Relaxed structures: I-42d SiO2(100) on R-3c Al2O3(01-12)

2 cells of SiO2(100) on 3 of Al2O3(01-12), with [010] along [01-1-1]; the film is strained by +4.7% and −2.4% in the plane and +1.0% along its normal. The learned potential PET-MAD placed the film on the substrate, for up to three pairs of terminations. DFT then relaxed up to 6 Å on each side of the interface, with the rest of the substrate held and the rest of the film rigid, and the same atoms of each slab alone.

The interface (60 Al, 154 O and 32 Si atoms), relaxed in r2SCAN+rVV10:
246
Lattice="0 5.1145 0 -14.2472 0 0 0 0 50.4" pbc="T T F"
O -11.106 1.017 6.785
O -6.357 1.017 6.785
O -1.608 1.017 6.785
O -10.264 3.575 6.787
O -5.515 3.575 6.787
O -0.766 3.575 6.787
Al -9.633 0.123 7.194
Al -4.884 0.123 7.194
Al -0.135 0.123 7.194
Al -11.737 2.68 7.194
Al -6.988 2.68 7.194
Al -2.239 2.68 7.194
O -13.317 1.597 7.7
O -8.568 1.597 7.7
O -3.819 1.597 7.7
O -12.803 4.154 7.7
O -8.053 4.154 7.7
O -3.304 4.154 7.7
Al -11.89 0.474 8.475
Al -7.141 0.474 8.475
Al -2.392 0.474 8.475
Al -14.229 3.032 8.476
Al -9.48 3.032 8.476
Al -4.731 3.032 8.476
O -11.137 2.291 8.924
O -6.388 2.291 8.924
O -1.639 2.291 8.924
O -10.233 4.849 8.925
O -5.484 4.849 8.925
O -0.735 4.849 8.925
O -12.609 0.562 10.201
O -7.86 0.562 10.201
O -3.111 0.562 10.201
O -13.511 3.118 10.201
O -8.762 3.118 10.201
O -4.013 3.118 10.201
Al -11.872 2.348 10.587
Al -7.122 2.348 10.587
Al -2.373 2.348 10.587
Al -9.499 4.905 10.588
Al -4.75 4.905 10.588
Al -0.001 4.905 10.588
O -10.418 1.233 11.295
O -5.669 1.233 11.295
O -0.92 1.233 11.295
O -10.953 3.791 11.295
O -6.203 3.791 11.295
O -1.454 3.791 11.295
Al -11.873 0.119 12.003
Al -7.124 0.119 12.003
Al -2.374 0.119 12.003
Al -9.498 2.676 12.003
Al -4.749 2.676 12.003
Al 0 2.676 12.003
O -12.6 1.909 12.358
O -7.851 1.909 12.358
O -3.102 1.909 12.358
O -13.52 4.466 12.358
O -8.771 4.466 12.358
O -4.022 4.466 12.358
O -11.145 0.206 13.703
O -6.396 0.206 13.703
O -1.647 0.206 13.703
O -10.225 2.763 13.703
O -5.476 2.763 13.703
O -0.727 2.763 13.703
Al -11.873 1.996 14.058
Al -7.124 1.996 14.058
Al -2.374 1.996 14.058
Al -9.498 4.553 14.058
Al -4.749 4.553 14.058
Al 0 4.553 14.058
O -13.327 0.881 14.766
O -8.578 0.881 14.766
O -3.829 0.881 14.766
O -12.793 3.438 14.766
O -8.044 3.438 14.766
O -3.295 3.438 14.766
Al -9.498 2.323 15.474
Al -4.749 2.323 15.474
Al 0 2.323 15.474
Al -11.873 4.881 15.474
Al -7.124 4.881 15.474
Al -2.374 4.881 15.474
O -11.145 1.556 15.83
O -6.396 1.556 15.83
O -1.647 1.556 15.83
O -10.225 4.114 15.83
O -5.476 4.114 15.83
O -0.727 4.114 15.83
O -13.52 2.411 17.175
O -8.771 2.411 17.175
O -4.022 2.411 17.175
O -12.6 4.968 17.175
O -7.851 4.968 17.175
O -3.102 4.968 17.175
Al -11.873 1.643 17.53
Al -7.124 1.643 17.53
Al -2.374 1.643 17.53
Al -9.498 4.201 17.53
Al -4.749 4.201 17.53
Al 0 4.201 17.53
O -5.68 0.537 18.237
O -0.918 0.529 18.22
O -10.944 3.077 18.246
O -6.209 3.087 18.225
O -1.456 3.086 18.215
O -10.415 0.517 18.255
Al -9.521 1.962 18.946
Al -4.742 1.978 18.939
Al -7.11 4.537 18.935
Al -2.363 4.528 18.93
Al 0.001 1.961 18.958
Al -11.886 4.514 18.977
O -12.585 1.184 19.339
O -3.109 1.215 19.321
O -13.509 3.738 19.33
O -8.749 3.755 19.286
O -4.03 3.776 19.295
O -7.889 1.211 19.352
O -0.712 2.025 20.615
O -5.499 2.098 20.616
O -6.457 4.613 20.62
O -1.654 4.57 20.582
O -10.249 2.086 20.695
O -11.112 4.528 20.666
Al -9.445 3.866 20.917
Al -7.117 1.303 21.047
Al -2.345 1.308 21.037
Al -4.787 3.9 20.962
Al -11.96 1.256 21.097
Al -0.01 3.767 21.073
O -3.875 0.17 21.747
O -13.341 0.126 21.774
O -3.345 2.741 21.798
O -8.636 0.13 21.876
O -12.772 2.708 21.867
O -8.152 2.755 21.854
Al -4.806 1.628 22.343
Al -2.268 4.207 22.299
Al -9.628 1.585 22.363
Al -11.926 4.207 22.492
Al -0.166 1.598 22.646
Al -7.193 4.289 22.594
O -11.091 0.67 22.723
O -1.743 0.763 22.699
O -6.387 0.865 22.693
O -0.814 3.322 22.732
O -5.478 3.476 22.672
O -10.318 3.008 23.348
O -13.821 1.186 24.224
Si -5.477 3.624 24.318
O -7.037 3.913 24.438
O -4.771 2.123 24.48
O -12.156 4.106 24.484
Si -10.995 2.927 24.845
O -4.433 4.69 25.019
Si -12.761 0.465 25.099
O -11.527 1.492 25.35
Si -4.595 1.058 25.715
O -10.007 3.288 26.048
O -13.368 0.012 26.511
O -5.971 1.007 26.54
O -3.328 1.679 26.508
O -1.176 3.549 27.007
O -8.378 4.726 27.136
Si -9.112 3.308 27.396
Si -7.25 0.688 27.497
Si -2.153 2.32 27.469
Si -0.309 4.842 27.542
O -8.015 2.116 27.606
O -1.253 1.026 27.806
O -2.912 3.046 28.713
O -10.064 3.24 28.717
O -6.579 5.032 28.767
O -13.743 4.624 28.922
O -11.837 1.438 29.495
O -4.695 1.435 29.546
Si -12.703 0.165 29.988
Si -5.579 0.165 29.988
Si -10.961 2.723 29.988
Si -3.837 2.723 29.988
O -11.835 3.999 30.467
O -4.711 3.999 30.467
O -13.618 0.662 31.217
O -6.494 0.662 31.217
O -10.047 2.227 31.218
O -2.923 2.227 31.218
O -8.268 4 31.978
O -1.145 4 31.978
Si -7.399 0.166 32.454
Si -0.275 0.166 32.454
Si -9.141 2.722 32.455
Si -2.017 2.722 32.455
O -8.273 1.442 32.934
O -1.149 1.442 32.934
O -10.056 3.219 33.683
O -2.933 3.219 33.683
O -13.609 4.785 33.684
O -6.485 4.785 33.684
O -11.83 1.442 34.444
O -4.707 1.442 34.444
Si -12.703 0.165 34.921
Si -5.579 0.165 34.921
Si -10.961 2.723 34.92
Si -3.837 2.723 34.92
O -11.835 3.999 35.4
O -4.711 3.999 35.4
O -13.618 0.662 36.149
O -6.494 0.662 36.149
O -10.047 2.227 36.15
O -2.923 2.227 36.15
O -8.268 4 36.91
O -1.145 4 36.91
Si -7.399 0.166 37.386
Si -0.275 0.166 37.386
Si -9.141 2.722 37.387
Si -2.017 2.722 37.387
O -8.273 1.442 37.866
O -1.149 1.442 37.866
O -10.064 3.204 38.62
O -2.941 3.204 38.62
O -13.619 4.809 38.643
O -6.495 4.809 38.643
O -11.794 1.417 39.469
O -4.67 1.417 39.469
Si -12.675 0.135 39.868
Si -5.551 0.135 39.868
Si -10.91 2.707 39.902
Si -3.786 2.707 39.902
O -11.835 3.966 40.352
O -4.711 3.966 40.352
O -13.636 0.651 41.109
O -6.512 0.651 41.109
O -9.917 2.251 41.081
O -2.793 2.251 41.081
Si -7.761 0.345 42.018
Si -0.638 0.345 42.018
O -8.224 3.974 42.022
O -1.1 3.974 42.022
Si -9.38 2.809 42.55
Si -2.256 2.809 42.55
O -8.324 1.508 42.891
O -1.2 1.508 42.891
O -10.333 3.312 43.611
O -3.21 3.312 43.611

The strained slab of I-42d SiO2(100) alone (64 O and 32 Si atoms), relaxed in r2SCAN+rVV10:
96
Lattice="0 5.1145 0 -14.2472 0 0 0 0 33.6" pbc="T T F"
O -13.572 4.633 6.913
O -6.737 4.543 7.063
Si -5.415 4.058 7.608
O -5.031 2.534 7.895
O -11.914 1.4 8.117
O -4.253 5.064 8.147
Si -12.948 0.043 8.187
Si -11.259 2.633 8.769
Si -4.627 1.345 8.918
O -11.824 4.068 8.918
O -13.813 0.462 9.522
O -9.858 2.443 9.476
O -3.359 1.931 9.73
O -5.947 0.912 9.788
O -1.136 3.591 10.309
O -8.229 4.375 10.264
Si -7.18 0.436 10.73
Si -8.98 3.009 10.746
Si -2.18 2.42 10.75
Si -0.401 4.994 10.752
O -7.975 1.797 11.112
O -1.437 1.055 11.208
O -10.006 3.227 11.986
O -2.926 3.152 11.989
O -13.638 4.75 12.015
O -6.52 4.836 12.018
O -11.816 1.44 12.743
O -4.709 1.444 12.766
Si -12.696 0.164 13.23
Si -5.572 0.164 13.23
Si -10.954 2.721 13.23
Si -3.831 2.721 13.23
O -11.828 3.998 13.71
O -4.705 3.998 13.71
O -13.611 0.66 14.459
O -6.488 0.66 14.459
O -10.04 2.226 14.46
O -2.917 2.226 14.46
O -8.262 3.998 15.22
O -1.138 3.998 15.22
Si -7.392 0.164 15.696
Si -0.269 0.164 15.696
Si -9.134 2.721 15.697
Si -2.011 2.721 15.697
O -8.266 1.441 16.176
O -1.143 1.441 16.176
O -10.05 3.218 16.925
O -2.926 3.218 16.925
O -13.602 4.783 16.926
O -6.479 4.783 16.926
O -11.824 1.441 17.686
O -4.7 1.441 17.686
Si -12.696 0.164 18.163
Si -5.572 0.164 18.163
Si -10.954 2.721 18.163
Si -3.831 2.721 18.163
O -11.828 3.998 18.642
O -4.705 3.998 18.642
O -13.611 0.66 19.392
O -6.488 0.66 19.392
O -10.04 2.226 19.393
O -2.917 2.226 19.393
O -8.262 3.998 20.153
O -1.138 3.998 20.153
Si -7.392 0.164 20.629
Si -0.269 0.164 20.629
Si -9.134 2.721 20.629
Si -2.011 2.721 20.629
O -8.266 1.441 21.108
O -1.143 1.441 21.108
O -10.058 3.203 21.862
O -2.934 3.203 21.862
O -13.612 4.807 21.886
O -6.489 4.807 21.886
O -11.787 1.416 22.711
O -4.664 1.416 22.711
Si -12.668 0.133 23.11
Si -5.545 0.133 23.11
Si -10.904 2.705 23.144
Si -3.78 2.705 23.144
O -11.828 3.965 23.594
O -4.704 3.965 23.594
O -9.91 2.25 24.323
O -2.787 2.25 24.323
O -13.629 0.65 24.351
O -6.506 0.65 24.351
Si -7.755 0.344 25.26
Si -0.631 0.344 25.26
O -8.217 3.973 25.264
O -1.094 3.973 25.264
Si -9.373 2.808 25.792
Si -2.25 2.808 25.792
O -8.317 1.507 26.133
O -1.194 1.507 26.133
O -10.327 3.311 26.854
O -3.203 3.311 26.854
